Relaxed structures: Fm-3m VN(100) on Pm-3m BaZrO3(100)

9 cells of VN(100) on 4 of BaZrO3(100), with [01-1] along [010]; the film is strained by −3.5% and −3.5% in the plane and +2.3% along its normal. The learned potential PET-MAD placed the film on the substrate, for up to three pairs of terminations. DFT then relaxed up to 6 Å on each side of the interface, with the rest of the substrate held and the rest of the film rigid, and the same atoms of each slab alone.

The interface (20 Ba, 54 N, 60 O, 54 V and 20 Zr atoms), relaxed in r2SCAN+rVV10:
208
Lattice="8.3894 0 0 0 8.3894 0 0 0 46.08" pbc="T T F"
O 0.002 2.095 6.894
Zr 2.095 2.093 6.921
O 4.197 2.095 6.894
Zr 6.29 2.093 6.921
O 2.101 4.192 6.895
O 6.295 4.192 6.895
O 0.002 6.289 6.894
Zr 2.095 6.288 6.921
O 4.197 6.289 6.894
Zr 6.29 6.288 6.921
O 2.101 8.387 6.895
O 6.295 8.387 6.895
Ba 4.193 4.192 8.829
Ba 8.387 4.192 8.829
Ba 4.193 8.387 8.829
Ba 8.387 8.387 8.829
O 2.1 2.096 8.904
O 6.294 2.096 8.904
O 2.1 6.29 8.904
O 6.294 6.29 8.904
O 0.001 2.095 11.015
Zr 2.095 2.096 11.024
O 4.196 2.095 11.015
Zr 6.29 2.096 11.024
O 2.1 4.194 11.016
O 6.295 4.194 11.016
O 0.001 6.289 11.015
Zr 2.095 6.291 11.024
O 4.196 6.289 11.015
Zr 6.29 6.291 11.024
O 2.1 8.388 11.016
O 6.295 8.388 11.016
Ba 0 0 13.099
Ba 4.195 0 13.099
O 2.097 2.097 13.099
O 6.292 2.097 13.099
Ba 0 4.195 13.099
Ba 4.195 4.195 13.099
O 2.097 6.292 13.099
O 6.292 6.292 13.099
O 2.097 0 15.197
O 6.292 0 15.197
O 0 2.097 15.197
Zr 2.097 2.097 15.197
O 4.195 2.097 15.197
Zr 6.292 2.097 15.197
O 2.097 4.195 15.197
O 6.292 4.195 15.197
O 0 6.292 15.197
Zr 2.097 6.292 15.197
O 4.195 6.292 15.197
Zr 6.292 6.292 15.197
Ba 0 0 17.294
Ba 4.195 0 17.294
O 2.097 2.097 17.294
O 6.292 2.097 17.294
Ba 0 4.195 17.294
Ba 4.195 4.195 17.294
O 2.097 6.292 17.294
O 6.292 6.292 17.294
O 2.097 0 19.391
O 6.292 0 19.391
O 0 2.097 19.391
Zr 2.097 2.097 19.391
O 4.195 2.097 19.391
Zr 6.292 2.097 19.391
O 2.097 4.195 19.391
O 6.292 4.195 19.391
O 0 6.292 19.391
Zr 2.097 6.292 19.391
O 4.195 6.292 19.391
Zr 6.292 6.292 19.391
O 2.142 2.053 21.531
O 6.273 2.104 21.481
Ba 4.22 4.234 21.476
Ba 8.355 4.23 21.482
O 2.094 6.311 21.481
O 6.291 6.29 21.451
Ba 4.225 8.359 21.468
Ba 8.351 8.364 21.476
O 6.271 0.011 23.525
Zr 2.091 2.104 23.535
O 6.277 4.2 23.546
O 4.183 6.308 23.531
O 8.384 6.31 23.54
O 0.034 2.097 23.616
O 2.095 4.16 23.617
Zr 6.281 6.304 23.599
Zr 6.285 2.108 23.659
Zr 2.087 6.3 23.66
O 2.098 0.035 23.783
O 4.159 2.102 23.784
O 6.436 2.064 25.639
Ba 4.213 4.293 25.623
Ba 8.315 4.273 25.608
O 2.119 6.144 25.638
O 6.266 6.324 25.595
Ba 4.259 8.335 25.63
Ba 8.293 8.369 25.622
O 1.998 2.19 26.092
V 1.98 2.203 27.837
N 0.582 0.888 28.446
N 0.588 3.588 28.424
N 6.121 3.698 28.418
N 0.477 6.443 28.417
N 6.121 0.79 28.462
N 3.297 0.878 28.477
N 3.289 3.595 28.451
N 3.384 6.442 28.466
N 6.12 6.444 28.663
V 4.798 2.246 28.802
V 7.453 2.246 28.766
V 7.527 5.038 28.838
V 1.928 5.112 28.769
V 1.928 7.766 28.801
V 4.721 5.034 28.867
V 4.718 7.846 28.89
V 7.531 7.844 28.863
V 0.566 0.88 30.538
V 0.57 3.605 30.51
V 3.295 3.609 30.544
V 6.128 0.816 30.646
V 3.297 0.878 30.573
V 6.129 3.663 30.622
V 0.512 6.436 30.621
V 3.36 6.436 30.649
N 4.734 2.244 30.748
N 7.521 2.244 30.722
N 1.93 5.043 30.725
V 6.131 6.434 30.696
N 1.931 7.83 30.747
N 1.929 2.245 30.799
N 4.71 5.015 30.811
N 7.551 5.014 30.789
N 4.711 7.854 30.83
N 7.55 7.855 30.809
N 0.535 0.849 32.8
N 3.326 0.849 32.806
N 6.13 0.849 32.8
N 0.535 3.639 32.796
N 3.325 3.64 32.801
N 6.13 3.638 32.788
N 0.536 6.435 32.787
N 3.325 6.434 32.801
N 6.129 6.436 32.828
V 1.929 2.245 32.964
V 4.726 2.247 33.005
V 7.532 2.247 33.008
V 1.926 5.032 33.008
V 4.721 5.024 33.01
V 7.537 5.027 33.011
V 1.927 7.838 33.005
V 4.718 7.846 33.01
V 7.54 7.844 33.01
V 0.534 0.844 34.961
V 3.331 0.844 34.961
V 6.127 0.844 34.961
N 1.932 2.242 34.961
N 4.729 2.242 34.961
N 7.525 2.242 34.961
V 0.534 3.64 34.961
V 3.331 3.64 34.961
V 6.127 3.64 34.961
N 1.932 5.038 34.961
N 4.729 5.038 34.961
N 7.525 5.038 34.961
V 0.534 6.437 34.961
V 3.331 6.437 34.961
V 6.127 6.437 34.961
N 1.932 7.835 34.961
N 4.729 7.835 34.961
N 7.525 7.835 34.961
N 0.535 0.839 37.021
N 3.331 0.839 37.021
N 6.128 0.839 37.021
N 0.535 3.635 37.021
N 3.331 3.635 37.021
N 6.128 3.635 37.021
N 0.535 6.431 37.021
N 3.331 6.431 37.021
N 6.128 6.431 37.021
V 1.931 2.237 37.208
V 4.728 2.237 37.208
V 7.525 2.237 37.208
V 1.931 5.033 37.208
V 4.728 5.033 37.208
V 7.525 5.033 37.208
V 1.931 7.83 37.208
V 4.728 7.83 37.208
V 7.525 7.83 37.208
V 0.537 0.846 39.008
V 3.333 0.846 39.008
V 6.13 0.846 39.008
V 0.537 3.643 39.008
V 3.333 3.643 39.008
V 6.13 3.643 39.008
V 0.537 6.439 39.008
V 3.333 6.439 39.008
V 6.13 6.439 39.008
N 1.937 2.245 39.292
N 4.733 2.245 39.292
N 7.53 2.245 39.292
N 1.937 5.042 39.292
N 4.733 5.042 39.292
N 7.53 5.042 39.292
N 1.937 7.838 39.292
N 4.733 7.838 39.292
N 7.53 7.838 39.292

The strained slab of Fm-3m VN(100) alone (54 N and 54 V atoms), relaxed in r2SCAN+rVV10:
108
Lattice="8.3894 0 0 0 8.3894 0 0 0 24" pbc="T T F"
N 0.524 0.68 6.553
N 3.321 0.679 6.554
N 6.117 0.68 6.553
N 0.524 3.476 6.555
N 3.321 3.476 6.556
N 6.117 3.476 6.554
N 0.524 6.272 6.553
N 3.321 6.273 6.557
N 6.117 6.272 6.555
V 1.923 2.08 6.864
V 4.718 2.079 6.864
V 7.516 2.079 6.862
V 1.923 4.876 6.864
V 4.719 4.877 6.864
V 7.515 4.876 6.864
V 1.921 7.673 6.863
V 4.72 7.674 6.863
V 7.515 7.673 6.863
V 0.524 0.679 8.669
V 3.321 0.678 8.668
V 6.118 0.679 8.669
V 0.524 3.475 8.669
V 3.321 3.475 8.671
V 6.118 3.475 8.668
V 0.525 6.272 8.668
V 3.321 6.272 8.671
V 6.117 6.272 8.67
N 1.923 2.078 8.828
N 4.719 2.078 8.829
N 7.516 2.078 8.827
N 1.923 4.874 8.829
N 4.719 4.874 8.829
N 7.515 4.875 8.828
N 1.922 7.671 8.828
N 4.719 7.671 8.828
N 7.515 7.671 8.827
N 0.522 0.684 10.864
N 3.32 0.684 10.863
N 6.118 0.682 10.864
N 0.525 3.478 10.864
N 3.319 3.48 10.865
N 6.117 3.48 10.863
N 0.524 6.277 10.862
N 3.321 6.275 10.865
N 6.115 6.277 10.865
V 1.923 2.08 11.087
V 4.72 2.084 11.088
V 7.51 2.087 11.088
V 1.917 4.883 11.087
V 4.72 4.877 11.087
V 7.517 4.881 11.088
V 1.923 7.678 11.088
V 4.714 7.679 11.087
V 7.516 7.673 11.088
V 0.524 0.686 13.039
V 3.321 0.686 13.039
V 6.117 0.686 13.039
N 1.923 2.084 13.039
N 4.719 2.084 13.039
N 7.515 2.084 13.039
V 0.524 3.482 13.039
V 3.321 3.482 13.039
V 6.117 3.482 13.039
N 1.923 4.88 13.039
N 4.719 4.88 13.039
N 7.515 4.88 13.039
V 0.524 6.279 13.039
V 3.321 6.279 13.039
V 6.117 6.279 13.039
N 1.923 7.677 13.039
N 4.719 7.677 13.039
N 7.515 7.677 13.039
N 0.525 0.681 15.099
N 3.321 0.681 15.099
N 6.118 0.681 15.099
N 0.525 3.477 15.099
N 3.321 3.477 15.099
N 6.118 3.477 15.099
N 0.525 6.274 15.099
N 3.321 6.274 15.099
N 6.118 6.274 15.099
V 1.922 2.079 15.286
V 4.718 2.079 15.286
V 7.515 2.079 15.286
V 1.922 4.875 15.286
V 4.718 4.875 15.286
V 7.515 4.875 15.286
V 1.922 7.672 15.286
V 4.718 7.672 15.286
V 7.515 7.672 15.286
V 0.527 0.688 17.086
V 3.323 0.688 17.086
V 6.12 0.688 17.086
V 0.527 3.485 17.086
V 3.323 3.485 17.086
V 6.12 3.485 17.086
V 0.527 6.281 17.086
V 3.323 6.281 17.086
V 6.12 6.281 17.086
N 1.927 2.087 17.37
N 4.723 2.087 17.37
N 7.52 2.087 17.37
N 1.927 4.884 17.37
N 4.723 4.884 17.37
N 7.52 4.884 17.37
N 1.927 7.68 17.37
N 4.723 7.68 17.37
N 7.52 7.68 17.37

The interface (20 Ba, 54 N, 60 O, 54 V and 20 Zr atoms), relaxed in r2SCAN+rVV10:
208
Lattice="8.3894 0 0 0 8.3894 0 0 0 46.08" pbc="T T F"
O 2.089 2.092 7.012
O 6.283 2.092 7.012
O 2.089 6.287 7.012
O 6.283 6.287 7.012
Ba 0.007 0.002 7.162
Ba 4.201 0.002 7.162
Ba 0.007 4.197 7.162
Ba 4.201 4.197 7.162
Zr 2.098 2.097 9.054
O 4.193 2.091 9.08
Zr 6.293 2.097 9.054
O 8.388 2.091 9.08
O 2.095 4.192 9.08
O 6.29 4.192 9.08
Zr 2.098 6.291 9.054
O 4.193 6.285 9.08
Zr 6.293 6.291 9.054
O 8.388 6.285 9.08
O 2.095 8.387 9.08
O 6.29 8.387 9.08
Ba 0 -0.001 11.227
Ba 4.195 -0.001 11.227
O 2.097 2.096 11.204
O 6.292 2.096 11.204
Ba 0 4.194 11.227
Ba 4.195 4.194 11.227
O 2.097 6.29 11.204
O 6.292 6.29 11.204
O 2.097 0 13.294
O 6.292 0 13.294
O 0 2.097 13.294
Zr 2.097 2.097 13.294
O 4.195 2.097 13.294
Zr 6.292 2.097 13.294
O 2.097 4.195 13.294
O 6.292 4.195 13.294
O 0 6.292 13.294
Zr 2.097 6.292 13.294
O 4.195 6.292 13.294
Zr 6.292 6.292 13.294
Ba 0 0 15.391
Ba 4.195 0 15.391
O 2.097 2.097 15.391
O 6.292 2.097 15.391
Ba 0 4.195 15.391
Ba 4.195 4.195 15.391
O 2.097 6.292 15.391
O 6.292 6.292 15.391
O 2.097 0 17.489
O 6.292 0 17.489
O 0 2.097 17.489
Zr 2.097 2.097 17.489
O 4.195 2.097 17.489
Zr 6.292 2.097 17.489
O 2.097 4.195 17.489
O 6.292 4.195 17.489
O 0 6.292 17.489
Zr 2.097 6.292 17.489
O 4.195 6.292 17.489
Zr 6.292 6.292 17.489
Ba 0 0 19.586
Ba 4.195 0 19.586
O 2.097 2.097 19.586
O 6.292 2.097 19.586
Ba 0 4.195 19.586
Ba 4.195 4.195 19.586
O 2.097 6.292 19.586
O 6.292 6.292 19.586
O 6.292 0.007 21.622
O 4.202 2.098 21.612
O 2.094 4.186 21.647
O 8.382 6.29 21.643
O 2.099 0.007 21.657
Zr 2.106 2.1 21.676
Zr 6.28 2.086 21.669
Zr 2.09 6.285 21.657
O 4.202 6.292 21.657
Zr 6.295 6.299 21.676
O 8.382 2.094 21.76
O 6.29 4.186 21.753
O 2.116 6.309 23.705
O 2.289 2.093 23.796
Ba 0.024 4.227 23.838
Ba 4.18 4.227 23.821
O 6.289 6.453 23.791
Ba 4.139 8.325 23.755
Ba 0.023 8.363 23.827
O 6.106 1.933 23.875
O 2.087 0.003 25.634
O 2.081 4.211 25.607
O 0.019 6.273 25.602
O 4.2 6.288 25.622
O 0 2.115 25.688
O 6.316 4.192 25.721
Zr 2.102 2.098 25.806
Zr 6.314 2.109 25.828
Zr 2.1 6.293 25.754
Zr 6.293 6.299 25.816
O 6.402 8.35 26.223
O 4.156 2.192 26.274
N 2.375 6.503 28.143
N 2.383 0.984 28.291
N 5.257 6.51 28.269
N 8.008 0.949 28.444
V 3.875 2.322 28.438
N 2.406 3.715 28.366
N 5.219 3.743 28.445
N 8.01 3.743 28.414
N 7.986 6.53 28.382
N 5.222 0.963 28.465
V 6.579 8.007 28.488
V 0.995 5.104 28.634
V 3.811 5.163 28.595
V 1.037 7.935 28.599
V 3.779 7.903 28.576
V 0.94 2.354 28.714
V 6.626 5.068 28.697
V 6.657 2.386 28.811
V 2.443 0.983 30.381
V 2.445 3.72 30.424
V 2.409 6.538 30.357
V 5.245 6.556 30.373
V 7.985 6.567 30.431
V 5.208 0.938 30.473
V 7.997 0.895 30.505
V 5.158 3.722 30.497
N 3.818 2.331 30.604
V 8.033 3.777 30.558
N 1.032 5.154 30.599
N 3.814 5.163 30.569
N 1.041 7.94 30.576
N 3.807 7.927 30.55
N 6.597 7.939 30.606
N 1.016 2.337 30.66
N 6.617 2.349 30.728
N 6.598 5.138 30.652
N 2.427 0.942 32.635
N 2.418 6.541 32.59
N 5.209 6.55 32.629
N 5.203 0.936 32.681
N 8.013 0.929 32.683
N 2.422 3.75 32.651
N 5.196 3.749 32.682
N 8.024 3.759 32.69
N 8.016 6.543 32.65
V 1.028 2.328 32.864
V 3.806 2.342 32.876
V 6.615 2.35 32.856
V 1.042 5.162 32.874
V 3.812 5.171 32.87
V 6.596 5.152 32.866
V 1.047 7.932 32.871
V 3.796 7.917 32.871
V 6.606 7.925 32.879
V 2.423 0.949 34.823
V 5.22 0.949 34.823
V 8.016 0.949 34.823
N 1.025 2.347 34.823
N 3.821 2.347 34.823
N 6.618 2.347 34.823
V 2.423 3.745 34.823
V 5.22 3.745 34.823
V 8.016 3.745 34.823
N 1.025 5.144 34.823
N 3.821 5.144 34.823
N 6.618 5.144 34.823
V 2.423 6.542 34.823
V 5.22 6.542 34.823
V 8.016 6.542 34.823
N 1.025 7.94 34.823
N 3.821 7.94 34.823
N 6.618 7.94 34.823
N 2.424 0.944 36.883
N 5.22 0.944 36.883
N 8.017 0.944 36.883
N 2.424 3.74 36.883
N 5.22 3.74 36.883
N 8.017 3.74 36.883
N 2.424 6.537 36.883
N 5.22 6.537 36.883
N 8.017 6.537 36.883
V 1.024 2.342 37.071
V 3.821 2.342 37.071
V 6.617 2.342 37.071
V 1.024 5.138 37.071
V 3.821 5.138 37.071
V 6.617 5.138 37.071
V 1.024 7.935 37.071
V 3.821 7.935 37.071
V 6.617 7.935 37.071
V 2.426 0.952 38.871
V 5.222 0.952 38.871
V 8.019 0.952 38.871
V 2.426 3.748 38.871
V 5.222 3.748 38.871
V 8.019 3.748 38.871
V 2.426 6.545 38.871
V 5.222 6.545 38.871
V 8.019 6.545 38.871
N 1.029 2.351 39.155
N 3.826 2.351 39.155
N 6.622 2.351 39.155
N 1.029 5.147 39.155
N 3.826 5.147 39.155
N 6.622 5.147 39.155
N 1.029 7.944 39.155
N 3.826 7.944 39.155
N 6.622 7.944 39.155
